Relaxed point defects in Ac3CsSb2Te2 (R-3m)

Each is one defect in a periodic cell, named by the atoms that it adds and removes. Nearby atoms may have rearranged, and its site needn't be the most stable one. Unless it was free, the lattice is the bulk crystal's, which may come from another functional.

Ac in place of one Te atom (Ac19Cs6Sb12Te11, charge -1), loosely relaxed in r2SCAN+rVV10:
48
Lattice="-4.8189 8.3466 0 9.6379 8.3466 0 4.8189 2.7822 -16.7441" pbc="T T T"
Ac 7.268 6.967 -16.739
Ac 0.033 11.136 -16.67
Sb 9.49 13.813 -15.025
Sb 4.91 5.625 -14.859
Sb 2.551 9.765 -14.872
Sb 7.278 9.748 -14.762
Sb 4.803 13.898 -14.746
Sb 12.154 9.786 -14.587
Ac 9.953 16.384 -13.156
Ac 11.935 12.925 -13.111
Ac 9.608 8.298 -12.86
Ac 4.852 8.354 -12.855
Ac 7.287 12.536 -12.857
Ac 2.377 12.457 -12.843
Ac -1.363 10.304 -11.259
Te 7.258 6.92 -10.969
Te 9.81 11.143 -11.011
Te 4.856 11.171 -10.992
Te 7.364 15.407 -11.004
Te 2.516 7.02 -10.88
Cs 0.066 5.585 -8.393
Cs 7.256 9.742 -8.377
Cs 4.869 13.928 -8.357
Cs 4.86 5.575 -8.317
Cs 2.463 9.773 -8.337
Cs 11.807 9.628 -7.98
Te 2.416 4.192 -5.694
Te 0.012 8.327 -5.743
Te 4.843 8.366 -5.721
Te 2.444 12.512 -5.718
Te 7.275 12.525 -5.733
Te 9.588 8.311 -5.638
Ac 2.43 6.986 -3.865
Ac 0.034 11.111 -3.871
Ac 4.868 11.142 -3.854
Ac 0.015 2.795 -3.822
Ac -2.386 6.942 -3.835
Ac 7.221 6.936 -3.837
Sb 4.801 5.537 -1.974
Sb 2.455 9.752 -1.952
Sb 0.04 5.591 -1.934
Sb -2.379 9.737 -1.924
Sb 7.261 9.71 -1.928
Sb 4.824 13.925 -1.927
Ac -2.368 4.171 -0.002
Ac 4.871 8.286 -0.005
Ac 0.079 8.375 -0.002
Ac 2.382 12.567 0.001

Ac in place of one Te atom (Ac19Cs6Sb12Te11, charge -3), relaxed in r2SCAN+rVV10:
48
Lattice="-4.8189 8.3466 0 9.6379 8.3466 0 4.8189 2.7822 -16.7441" pbc="T T T"
Ac 2.434 6.973 -16.723
Ac 7.218 6.954 -16.723
Ac 0.01 11.133 -16.687
Ac 4.815 11.126 -16.723
Ac 9.643 11.133 -16.73
Ac 7.225 15.309 -16.731
Sb 2.464 9.714 -14.879
Sb 12.002 9.717 -14.873
Sb 9.608 13.904 -14.851
Sb 4.832 5.607 -14.849
Sb 7.228 9.737 -14.79
Sb 4.836 13.922 -14.804
Ac 2.404 12.491 -12.97
Ac 12.011 12.548 -13.015
Ac 9.654 16.683 -13.007
Ac 9.671 8.352 -12.861
Ac 7.238 12.523 -12.854
Ac 4.777 8.325 -12.84
Te 2.398 6.949 -10.974
Te 7.243 6.98 -11.014
Te 4.834 11.133 -11.005
Te 9.659 11.141 -11.008
Te 7.232 15.285 -10.995
Ac -0.015 11.088 -10.837
Cs 0.024 5.575 -8.428
Cs 7.243 9.744 -8.406
Cs 4.79 13.894 -8.417
Cs 4.831 5.779 -8.292
Cs 2.619 9.609 -8.271
Cs 11.851 9.608 -8.289
Te 2.405 4.167 -5.785
Te 0.002 8.351 -5.792
Te 2.422 12.521 -5.757
Te 7.235 12.531 -5.774
Te 9.598 8.319 -5.717
Te 4.867 8.365 -5.713
Ac 0.001 2.793 -3.871
Ac -2.391 6.957 -3.872
Ac 2.405 6.957 -3.872
Ac -0.001 11.127 -3.892
Ac 4.838 11.142 -3.854
Ac 7.229 6.946 -3.835
Sb 0.02 5.568 -1.985
Sb 4.8 5.551 -1.972
Sb -2.406 9.742 -1.966
Sb 2.399 9.736 -1.983
Sb 7.24 9.736 -1.951
Sb 4.834 13.915 -1.95

Ac in place of one Te atom (Ac19Cs6Sb12Te11, charge +2, atomic moments summing to 0.3 μB), relaxed in r2SCAN+rVV10:
48
Lattice="-4.8189 8.3466 0 9.6379 8.3466 0 4.8189 2.7822 -16.7441" pbc="T T T"
Sb 12.002 9.785 -14.857
Sb 9.676 13.884 -14.866
Sb 2.474 9.802 -14.843
Sb 7.214 9.77 -14.816
Sb 4.793 13.943 -14.8
Sb 4.818 5.581 -14.748
Ac 9.658 16.687 -13.243
Ac 4.831 8.395 -12.87
Ac 9.606 8.377 -12.915
Ac 12.025 12.507 -12.903
Ac 7.24 12.555 -12.948
Ac 2.415 12.524 -12.845
Te 4.899 11.235 -11.071
Te 9.608 11.152 -11.124
Te 7.22 6.968 -11.02
Te 7.351 15.469 -10.956
Te 2.312 7.054 -10.923
Ac 0.031 8.794 -9.526
Cs 4.817 5.548 -8.356
Cs 7.222 9.701 -8.384
Cs 4.846 14.02 -8.357
Cs 9.568 13.539 -8.282
Cs 11.403 10 -8.173
Cs 3.122 10.083 -8.156
Te 0.011 8.423 -6.17
Te 2.391 4.225 -5.726
Te 4.898 8.325 -5.69
Te 9.578 8.345 -5.677
Te 7.181 12.507 -5.746
Te 2.424 12.607 -5.716
Ac -2.405 6.983 -3.964
Ac 2.42 7.014 -3.953
Ac 0.002 11.184 -3.96
Ac -0.018 2.819 -3.88
Ac 4.824 11.157 -3.874
Ac 7.237 6.971 -3.829
Sb 0.008 5.633 -1.998
Sb 4.773 5.563 -1.986
Sb -2.395 9.761 -1.997
Sb 2.378 9.764 -2.008
Sb 7.231 9.774 -1.928
Sb 4.863 13.942 -1.946
Ac 0.015 8.402 -0.054
Ac 4.792 8.355 -0.067
Ac 2.398 12.547 -0.051
Ac 0.016 0.041 -0.038
Ac -2.367 4.21 -0.042
Ac 2.397 4.198 -0.03

Ac in place of one Te atom (Ac19Cs6Sb12Te11, charge +4, atomic moments summing to 0.2 μB), relaxed in r2SCAN+rVV10:
48
Lattice="-4.8189 8.3466 0 9.6379 8.3466 0 4.8189 2.7822 -16.7441" pbc="T T T"
Sb 9.641 13.903 -14.893
Sb 2.444 9.804 -14.805
Sb 7.228 9.781 -14.815
Sb 12.019 9.795 -14.838
Sb 4.844 13.97 -14.825
Sb 4.813 5.594 -14.739
Ac 9.642 16.657 -13.266
Ac 11.96 12.564 -13
Ac 4.857 8.419 -12.864
Ac 9.598 8.389 -12.903
Ac 7.236 12.539 -12.927
Ac 2.526 12.618 -12.947
Te 4.872 11.247 -11.077
Te 9.655 11.169 -11.14
Te 7.217 6.951 -11.028
Te 2.328 7.042 -10.936
Te 7.375 15.491 -10.937
Ac 0.071 8.585 -9.375
Cs 7.214 9.69 -8.381
Cs 4.842 5.599 -8.303
Cs 9.523 13.437 -8.255
Cs 4.837 14.021 -8.341
Cs 11.406 9.969 -8.174
Cs 3.127 10.116 -8.144
Te 0.001 8.408 -6.136
Te 2.402 4.221 -5.732
Te 4.878 8.339 -5.679
Te 9.579 8.353 -5.674
Te 7.175 12.504 -5.728
Te 2.415 12.606 -5.703
Ac -2.435 6.969 -3.952
Ac 2.418 6.995 -3.963
Ac -0.004 11.181 -3.965
Ac -0.022 2.811 -3.885
Ac 7.234 6.982 -3.851
Ac 4.816 11.159 -3.88
Sb 0.009 5.634 -1.994
Sb 4.771 5.574 -1.987
Sb -2.383 9.766 -1.992
Sb 2.372 9.766 -1.998
Sb 7.222 9.777 -1.914
Sb 4.853 13.953 -1.934
Ac 0.023 0.06 -0.05
Ac -2.359 4.225 -0.07
Ac 4.779 8.341 -0.1
Ac 0.011 8.389 -0.064
Ac 2.381 12.556 -0.102
Ac 2.392 4.205 -0.046

Ac in place of one Te atom (Ac19Cs6Sb12Te11, charge -2, atomic moments summing to 0.4 μB), loosely relaxed in r2SCAN+rVV10:
48
Lattice="-4.8189 8.3466 0 9.6379 8.3466 0 4.8189 2.7822 -16.7441" pbc="T T T"
Ac 7.235 6.957 -16.737
Ac 0.01 11.129 -16.719
Ac 4.837 11.136 -16.741
Sb 4.839 5.598 -14.862
Sb 2.466 9.722 -14.865
Sb 12.017 9.721 -14.867
Sb 9.606 13.911 -14.872
Sb 7.243 9.742 -14.788
Sb 4.825 13.909 -14.784
Ac 12.005 12.579 -13.036
Ac 9.668 16.645 -13.016
Ac 9.677 8.36 -12.861
Ac 2.381 12.498 -12.909
Ac 4.8 8.327 -12.848
Ac 7.239 12.517 -12.849
Te 2.42 6.939 -10.989
Te 7.256 6.978 -11.013
Te 4.844 11.126 -11.012
Te 9.705 11.146 -11.011
Te 7.283 15.323 -11.008
Ac -0.205 11.06 -10.68
Cs 0.024 5.573 -8.412
Cs 7.241 9.751 -8.394
Cs 4.808 13.896 -8.402
Cs 4.848 5.784 -8.272
Cs 2.609 9.624 -8.292
Cs 11.814 9.591 -8.222
Te 2.406 4.169 -5.796
Te -0.004 8.358 -5.797
Te 2.421 12.523 -5.761
Te 7.237 12.53 -5.769
Te 9.581 8.314 -5.705
Te 4.866 8.368 -5.717
Ac 0.008 2.787 -3.887
Ac -2.39 6.954 -3.891
Ac 2.412 6.957 -3.901
Ac 0.004 11.128 -3.908
Ac 4.838 11.141 -3.875
Ac 7.224 6.937 -3.843
Sb 0.022 5.579 -1.979
Sb 4.792 5.552 -1.982
Sb -2.402 9.739 -1.961
Sb 2.399 9.735 -1.986
Sb 7.24 9.744 -1.953
Sb 4.832 13.913 -1.953
Ac -2.379 4.183 -0.011
Ac 4.825 8.335 -0.011
Ac 2.394 12.528 -0.005

Ac in place of one Sb atom (Ac19Cs6Sb11Te12, charge +2, atomic moments summing to 0.8 μB), loosely relaxed in r2SCAN+rVV10:
48
Lattice="-4.8189 8.3466 0 9.6379 8.3466 0 4.8189 2.7822 -16.7441" pbc="T T T"
Ac 4.749 15.165 -15.233
Sb 4.784 5.466 -14.811
Sb 7.362 9.533 -14.786
Sb 11.937 9.507 -14.755
Sb 2.417 9.681 -14.825
Sb 9.696 13.827 -14.794
Ac 4.855 8.28 -12.868
Ac 7.215 12.526 -12.894
Ac 2.354 12.412 -12.846
Ac 12.082 12.511 -12.834
Ac 9.644 16.597 -12.829
Ac 9.695 8.705 -12.25
Te 4.844 11.101 -11.101
Te 2.457 6.921 -11.028
Te 7.274 6.861 -11.043
Te -0.001 11.045 -11.029
Te 7.241 15.228 -10.953
Te 9.6 11.49 -10.795
Cs 4.832 5.495 -8.378
Cs 2.47 9.726 -8.405
Cs 7.104 9.733 -8.389
Cs 4.786 13.807 -8.386
Cs 0.068 5.736 -8.266
Cs -2.369 9.754 -8.315
Te 9.521 8.335 -5.842
Te 7.22 12.513 -5.809
Te 2.427 4.143 -5.687
Te 4.81 8.259 -5.741
Te 0.086 8.408 -5.728
Te 2.399 12.47 -5.71
Ac -2.441 7.022 -4.114
Ac 4.856 11.065 -3.994
Ac 9.585 11.087 -4.003
Ac 2.422 6.923 -3.913
Ac 7.213 6.902 -3.924
Ac 0.007 11.105 -3.846
Sb -0.179 5.668 -2.091
Sb 4.957 13.945 -2.098
Sb -2.466 9.66 -1.968
Sb 7.232 9.695 -1.958
Sb 2.442 9.665 -1.93
Sb 4.822 5.413 -1.744
Ac 1.931 4.153 -0.298
Ac 2.859 12.494 -0.237
Ac -0.014 8.319 -0.013
Ac 4.853 8.291 -0.005
Ac 7.226 12.463 -0.028
Ac 4.791 16.606 -0.006

Ac in place of one Sb atom (Ac19Cs6Sb11Te12, charge +4), loosely relaxed in r2SCAN+rVV10:
48
Lattice="-4.8189 8.3466 0 9.6379 8.3466 0 4.8189 2.7822 -16.7441" pbc="T T T"
Sb 7.319 9.768 -14.859
Sb 9.728 13.957 -14.878
Sb 12.148 9.805 -14.847
Sb 5.135 5.519 -14.709
Sb 2.538 10.018 -14.716
Ac 3.744 13.306 -14.155
Ac 4.934 8.406 -12.905
Ac 7.534 12.502 -12.868
Ac 12.051 12.6 -12.889
Ac 9.624 16.609 -12.883
Ac 9.818 8.649 -12.816
Ac 1.65 12.037 -12.039
Te 7.478 6.753 -11.366
Te 4.783 11.409 -11.357
Te 7.162 15.223 -11.153
Te 2.539 7.044 -11.084
Te 9.684 11.222 -10.903
Te -0.675 10.708 -10.654
Cs 0.067 5.693 -8.38
Cs 7.193 9.761 -8.419
Cs 4.877 13.919 -8.386
Cs 4.806 5.577 -8.32
Cs 2.394 9.714 -8.3
Cs 11.788 9.543 -8.11
Te 4.896 8.394 -5.762
Te 2.479 12.564 -5.756
Te 7.304 12.57 -5.773
Te 2.435 4.178 -5.735
Te 9.556 8.31 -5.687
Te -0.001 8.369 -5.707
Ac 0.022 2.77 -3.989
Ac -2.437 6.977 -3.971
Ac 2.489 7.009 -4.032
Ac 0.074 11.172 -3.962
Ac 4.893 11.179 -3.955
Ac 7.236 6.959 -3.887
Sb -0.002 5.579 -2.085
Sb 4.859 5.602 -1.975
Sb 2.496 9.781 -1.992
Sb -2.288 9.807 -1.865
Sb 7.315 9.819 -1.935
Sb 4.868 13.919 -1.9
Ac 2.348 4.358 -0.29
Ac 0.158 8.219 -0.291
Ac -4.735 8.389 -0.054
Ac 4.912 8.388 -0.107
Ac -2.337 4.214 -0.042
Ac 2.419 12.538 -0.045

Ac in place of one Sb atom (Ac19Cs6Sb11Te12, charge +6), loosely relaxed in r2SCAN+rVV10:
48
Lattice="-4.8189 8.3466 0 9.6379 8.3466 0 4.8189 2.7822 -16.7441" pbc="T T T"
Sb 7.327 9.773 -14.827
Sb 12.132 9.777 -14.804
Sb 9.7 13.959 -14.838
Sb 5.146 5.502 -14.707
Sb 2.542 10.03 -14.716
Ac 3.604 13.204 -14.401
Ac 4.947 8.407 -12.894
Ac 12.056 12.622 -12.864
Ac 7.577 12.46 -12.774
Ac 9.607 16.602 -12.847
Ac 9.813 8.718 -12.713
Ac 1.645 12 -12.031
Te 7.522 6.684 -11.507
Te 4.77 11.445 -11.447
Te 2.548 7.068 -11.096
Te 7.154 15.217 -11.15
Te 9.739 11.272 -10.81
Te -0.675 10.741 -10.619
Cs 7.138 9.758 -8.422
Cs 4.841 13.897 -8.385
Cs 4.816 5.583 -8.308
Cs 0.085 5.766 -8.322
Cs 2.424 9.744 -8.291
Cs 6.989 17.854 -8.077
Te 4.886 8.391 -5.776
Te 2.467 12.558 -5.754
Te 7.304 12.582 -5.78
Te 2.448 4.174 -5.722
Te 9.517 8.282 -5.714
Te 0.027 8.407 -5.687
Ac 2.503 7.008 -4.063
Ac 0.013 2.736 -4.045
Ac -2.437 7.013 -4.044
Ac 4.893 11.17 -3.997
Ac 7.208 6.951 -3.92
Ac 0.08 11.187 -3.941
Sb -0.066 5.531 -2.149
Sb 4.861 5.581 -1.888
Sb 2.481 9.795 -1.907
Sb 7.313 9.811 -1.928
Sb 4.937 13.94 -1.934
Sb -2.246 9.833 -1.749
Ac 2.261 4.422 -0.327
Ac 0.163 8.099 -0.333
Ac -4.761 8.384 -0.052
Ac 4.912 8.394 -0.062
Ac 2.595 12.646 -0.14
Ac -2.35 4.177 -0.032

Ac in place of one Sb atom (Ac19Cs6Sb11Te12, charge -2), loosely relaxed in r2SCAN+rVV10:
48
Lattice="-4.8189 8.3466 0 9.6379 8.3466 0 4.8189 2.7822 -16.7441" pbc="T T T"
Ac 0.02 11.145 -16.723
Ac 9.618 11.114 -16.717
Ac 12.036 15.298 -16.718
Ac 4.828 13.89 -14.944
Sb 4.801 5.579 -14.792
Sb 2.398 9.702 -14.79
Sb 7.232 9.743 -14.782
Sb 12.074 9.777 -14.789
Sb 9.659 13.903 -14.783
Ac 12.062 12.53 -12.872
Ac 9.627 16.681 -12.861
Ac 4.843 8.363 -12.849
Ac 9.644 8.366 -12.835
Ac 2.383 12.51 -12.825
Ac 7.265 12.494 -12.805
Te 2.412 6.951 -10.993
Te 0.017 11.122 -10.982
Te 9.651 11.107 -10.972
Te 7.203 6.964 -10.943
Te 4.813 11.106 -10.943
Te 7.259 15.309 -10.945
Cs 0.008 5.571 -8.36
Cs 4.813 5.568 -8.373
Cs -2.394 9.733 -8.352
Cs 2.406 9.732 -8.375
Cs 7.221 9.743 -8.372
Cs 4.817 13.905 -8.382
Te 9.608 8.347 -5.784
Te 4.83 8.362 -5.777
Te 7.224 12.529 -5.764
Te 2.418 4.169 -5.742
Te 0.013 8.364 -5.75
Te 2.406 12.518 -5.747
Ac 0 2.773 -3.899
Ac -2.42 6.986 -3.91
Ac 2.435 6.976 -3.894
Ac 7.211 6.956 -3.894
Ac 4.819 11.128 -3.889
Ac 0.006 11.136 -3.844
Sb -0.041 5.564 -2.005
Sb 4.819 5.593 -1.975
Sb -2.434 9.737 -1.976
Sb 2.446 9.725 -1.988
Sb 4.831 13.941 -1.97
Sb 7.227 9.737 -1.947
Ac 2.31 4.246 -0.071
Ac 0.012 8.258 -0.068
Ac 2.48 12.551 -0.052

Ac in place of one Sb atom (Ac19Cs6Sb11Te12, charge +3, atomic moments summing to 0.3 μB), relaxed in r2SCAN+rVV10:
48
Lattice="-4.8189 8.3466 0 9.6379 8.3466 0 4.8189 2.7822 -16.7441" pbc="T T T"
Sb 7.322 9.758 -14.859
Sb 9.738 13.967 -14.87
Sb 12.153 9.804 -14.841
Sb 5.113 5.519 -14.699
Sb 2.529 10.01 -14.699
Ac 3.78 13.336 -14.142
Ac 4.945 8.413 -12.924
Ac 7.496 12.512 -12.903
Ac 12.045 12.589 -12.894
Ac 9.633 16.621 -12.879
Ac 9.812 8.609 -12.846
Ac 1.659 12.059 -12.058
Te 7.454 6.773 -11.318
Te 4.78 11.386 -11.314
Te 2.544 7.034 -11.094
Te 7.205 15.242 -11.118
Te 9.681 11.215 -10.95
Te -0.652 10.728 -10.642
Cs 0.063 5.678 -8.386
Cs 7.18 9.74 -8.433
Cs 4.879 13.926 -8.366
Cs 4.823 5.592 -8.313
Cs 2.417 9.721 -8.295
Cs 11.762 9.538 -8.137
Te 2.439 4.186 -5.778
Te 4.89 8.391 -5.775
Te 2.472 12.561 -5.777
Te 7.297 12.557 -5.796
Te 9.553 8.313 -5.695
Te 0 8.366 -5.744
Ac 0.036 2.782 -3.982
Ac -2.427 6.977 -3.962
Ac 2.475 7.004 -4.03
Ac 0.059 11.163 -3.98
Ac 4.891 11.183 -3.96
Ac 7.243 6.958 -3.892
Sb 0.009 5.584 -2.061
Sb 4.861 5.597 -1.978
Sb 2.492 9.784 -1.995
Sb -2.324 9.782 -1.932
Sb 7.307 9.819 -1.93
Sb 4.859 13.914 -1.891
Ac 2.378 4.329 -0.245
Ac 0.153 8.26 -0.241
Ac 4.904 8.385 -0.089
Ac -2.323 4.229 -0.024
Ac -4.725 8.392 -0.042
Ac 2.398 12.522 -0.013

Ac in place of one Sb atom (Ac19Cs6Sb11Te12, charge +1, atomic moments summing to 0.3 μB), loosely relaxed in r2SCAN+rVV10:
48
Lattice="-4.8189 8.3466 0 9.6379 8.3466 0 4.8189 2.7822 -16.7441" pbc="T T T"
Ac 4.812 15.145 -15.38
Sb 4.762 5.469 -14.8
Sb 7.367 9.514 -14.793
Sb 2.414 9.697 -14.818
Sb 9.71 13.828 -14.778
Sb 11.924 9.487 -14.749
Ac 4.839 8.272 -12.869
Ac 2.372 12.481 -12.862
Ac 7.227 12.521 -12.908
Ac 12.066 12.481 -12.827
Ac 9.651 16.607 -12.828
Ac 9.639 8.6 -12.254
Te 4.834 11.105 -11.119
Te 2.447 6.907 -11.018
Te 0.017 11.055 -11.038
Te 7.185 6.876 -10.937
Te 7.262 15.225 -10.94
Te 9.589 11.398 -10.811
Cs 2.464 9.733 -8.404
Cs 7.109 9.738 -8.363
Cs 4.785 13.809 -8.373
Cs 4.795 5.475 -8.348
Cs 0.075 5.68 -8.28
Cs -2.365 9.761 -8.321
Te 9.547 8.349 -5.84
Te 0.086 8.407 -5.751
Te 7.222 12.514 -5.802
Te 2.421 4.143 -5.688
Te 4.809 8.27 -5.737
Te 2.396 12.475 -5.711
Ac -2.421 7.03 -4.097
Ac -0.044 2.743 -3.974
Ac 4.853 11.072 -3.975
Ac 2.412 6.927 -3.898
Ac 7.225 6.911 -3.921
Ac 0.005 11.106 -3.839
Sb -0.174 5.66 -2.087
Sb 4.974 13.968 -2.108
Sb -2.459 9.666 -1.976
Sb 7.226 9.699 -1.962
Sb 2.436 9.679 -1.936
Sb 4.821 5.457 -1.8
Ac 1.931 4.176 -0.289
Ac 2.906 12.506 -0.248
Ac -0.014 8.331 -0.008
Ac 4.845 8.305 -0.002
Ac 7.236 12.468 -0.02
Ac 4.801 16.637 -0.009

Ac in place of one Sb atom (Ac19Cs6Sb11Te12, charge +5, atomic moments summing to 0.3 μB), relaxed in r2SCAN+rVV10:
48
Lattice="-4.8189 8.3466 0 9.6379 8.3466 0 4.8189 2.7822 -16.7441" pbc="T T T"
Sb 9.718 13.956 -14.86
Sb 7.33 9.757 -14.844
Sb 12.138 9.793 -14.826
Sb 5.153 5.513 -14.694
Sb 2.546 10.046 -14.698
Ac 3.703 13.29 -14.211
Ac 4.937 8.406 -12.906
Ac 12.061 12.612 -12.887
Ac 9.62 16.609 -12.879
Ac 9.819 8.695 -12.764
Ac 7.568 12.472 -12.832
Ac 1.625 12.012 -12.036
Te 7.496 6.723 -11.419
Te 4.774 11.438 -11.41
Te 7.155 15.213 -11.173
Te 2.541 7.054 -11.099
Te 9.721 11.253 -10.86
Te -0.691 10.714 -10.638
Cs 7.163 9.75 -8.405
Cs 4.866 13.91 -8.366
Cs 4.813 5.577 -8.301
Cs 0.073 5.73 -8.343
Cs 2.41 9.729 -8.279
Cs 6.973 17.87 -8.085
Te 4.892 8.391 -5.773
Te 2.473 12.56 -5.765
Te 7.304 12.567 -5.785
Te 2.439 4.177 -5.748
Te 9.534 8.297 -5.698
Te 0.005 8.381 -5.711
Ac 2.491 7.008 -4.059
Ac 0.022 2.755 -4.02
Ac -2.441 6.987 -4.009
Ac 0.073 11.175 -3.971
Ac 4.892 11.175 -3.978
Ac 7.224 6.953 -3.905
Sb -0.028 5.562 -2.108
Sb 2.484 9.783 -1.958
Sb 4.853 5.589 -1.938
Sb 7.316 9.819 -1.926
Sb 4.897 13.929 -1.908
Sb -2.271 9.812 -1.829
Ac 2.306 4.377 -0.308
Ac 0.156 8.168 -0.304
Ac 4.912 8.389 -0.092
Ac 2.498 12.585 -0.095
Ac -2.342 4.205 -0.038
Ac -4.74 8.389 -0.049

Ac in place of one Cs atom (Ac19Cs5Sb12Te12, charge +2), relaxed in r2SCAN+rVV10:
48
Lattice="-4.8189 8.3466 0 9.6379 8.3466 0 4.8189 2.7822 -16.7441" pbc="T T T"
Ac 2.413 6.955 -16.739
Ac 0.021 11.132 -16.742
Sb 4.85 5.6 -14.752
Sb 7.21 9.725 -14.757
Sb 12.052 9.719 -14.783
Sb 4.814 13.899 -14.782
Sb 9.622 13.911 -14.779
Sb 2.441 9.721 -14.728
Ac 4.848 8.344 -12.75
Ac 9.642 8.341 -12.802
Ac 2.406 12.516 -12.797
Ac 7.23 12.519 -12.798
Ac 12.051 12.514 -12.83
Ac 9.619 16.679 -12.792
Te 2.419 6.963 -11.011
Te -0.001 11.116 -11.002
Te 9.638 11.124 -11.003
Te 7.38 6.866 -10.737
Te 4.813 11.305 -10.737
Te 7.075 15.211 -10.733
Cs 2.476 1.488 -8.394
Cs 0.134 5.569 -8.392
Cs 4.697 5.558 -8.386
Cs 2.353 9.632 -8.382
Cs 7.231 9.72 -8.403
Ac 4.817 13.913 -8.368
Te 9.653 8.156 -6.006
Te 2.584 12.613 -6.018
Te 7.065 12.631 -6
Te 2.404 4.158 -5.732
Te 0.002 8.349 -5.742
Te 4.826 8.345 -5.744
Ac -0.011 2.762 -3.991
Ac 0.021 11.133 -3.952
Ac 7.23 6.95 -3.948
Ac -2.399 6.967 -3.936
Ac 2.412 6.958 -3.917
Ac 4.814 11.123 -3.94
Sb -0.024 5.516 -2.008
Sb 4.841 5.557 -1.978
Sb -2.429 9.748 -2.018
Sb 2.407 9.75 -1.972
Sb 7.253 9.742 -2.001
Sb 4.83 13.916 -1.976
Ac 2.412 4.168 -0.017
Ac -0.013 8.334 -0.016
Ac 4.822 8.344 -0.008
Ac 2.413 12.517 -0.007

Te in place of one Sb atom (Ac36Cs12Sb23Te25, charge +1), relaxed in r2SCAN+rVV10:
96
Lattice="-14.4568 -8.3466 0 -14.4568 8.3466 0 4.8189 -5.5644 -16.7441" pbc="T T T"
Sb -9.638 -11.131 -14.807
Sb -16.873 -6.969 -14.808
Sb -12.049 -6.958 -14.807
Sb -7.221 -6.944 -14.808
Sb -2.417 -6.943 -14.809
Sb -19.275 -2.781 -14.808
Sb -14.455 -2.782 -14.806
Sb -9.624 -2.784 -14.809
Te -4.818 -2.784 -14.801
Sb -0.015 -2.783 -14.807
Sb -12.045 1.389 -14.807
Sb -7.219 1.376 -14.808
Ac -9.643 -8.355 -12.843
Ac -14.455 -8.346 -12.841
Ac -4.819 -8.35 -12.842
Ac -21.688 -4.167 -12.845
Ac -16.863 -4.165 -12.842
Ac -12.056 -4.175 -12.842
Ac -7.285 -4.207 -12.81
Ac -2.351 -4.208 -12.809
Ac 2.418 -4.176 -12.843
Ac -14.45 -0.007 -12.843
Ac -9.64 0 -12.843
Ac -4.818 0.067 -12.809
Te -12.051 -9.74 -11.015
Te -14.459 -5.566 -11.014
Te -9.648 -5.569 -10.998
Te -19.277 -5.55 -10.996
Te -4.819 -5.542 -11.034
Te -21.684 -1.391 -11.015
Te -16.864 -1.387 -11.014
Te -12.043 -1.392 -11.013
Te -7.209 -1.401 -11.035
Te -2.429 -1.403 -11.034
Te -14.443 2.775 -10.997
Te -9.634 2.782 -11.017
Cs -16.86 -6.958 -8.375
Cs -12.068 -6.968 -8.369
Cs -7.22 -6.963 -8.374
Cs -24.094 -2.791 -8.382
Cs -19.275 -2.766 -8.369
Cs -14.455 -2.786 -8.378
Cs -9.636 -2.775 -8.377
Cs -4.822 -2.784 -8.38
Cs -0.001 -2.777 -8.375
Cs -16.872 1.388 -8.374
Cs -12.025 1.383 -8.375
Cs -7.241 1.388 -8.381
Te -14.462 -8.352 -5.737
Te -9.639 -8.358 -5.746
Te -21.688 -4.176 -5.743
Te -16.866 -4.172 -5.743
Te -12.046 -4.178 -5.744
Te -7.233 -4.177 -5.741
Te -2.409 -4.172 -5.74
Te -19.273 -0.004 -5.738
Te -14.452 -0.003 -5.747
Te -9.637 -0.004 -5.737
Te -4.826 0.002 -5.746
Te -12.045 4.17 -5.744
Ac -19.273 -5.566 -3.923
Ac -14.458 -5.565 -3.917
Ac -9.639 -5.576 -3.922
Ac -26.505 -1.391 -3.923
Ac -21.685 -1.39 -3.922
Ac -16.858 -1.39 -3.92
Ac -12.051 -1.397 -3.923
Ac -7.225 -1.396 -3.921
Ac -2.42 -1.388 -3.919
Ac -19.276 2.782 -3.917
Ac -14.459 2.778 -3.924
Ac -9.638 2.781 -3.919
Sb -16.869 -6.956 -1.953
Sb -12.048 -6.96 -1.955
Sb -19.269 -2.779 -1.958
Sb -14.455 -2.784 -1.952
Sb -9.638 -2.793 -1.958
Sb -4.822 -2.782 -1.953
Sb -21.684 1.388 -1.953
Sb -16.865 1.392 -1.953
Sb -14.463 5.567 -1.959
Sb -24.095 -2.797 -1.934
Sb -12.036 1.395 -1.935
Sb -7.238 1.396 -1.934
Ac -14.461 -8.342 -0.013
Ac -16.859 -4.174 -0.012
Ac -12.051 -4.182 -0.013
Ac -21.636 -4.146 -0.047
Ac -9.638 -0.059 -0.048
Ac -24.094 0.003 -0.013
Ac -19.271 0.006 -0.012
Ac -14.462 -0.004 -0.013
Ac -4.814 -0.004 -0.012
Ac -21.682 4.165 -0.012
Ac -16.874 4.174 -0.013
Ac -12.097 4.2 -0.048
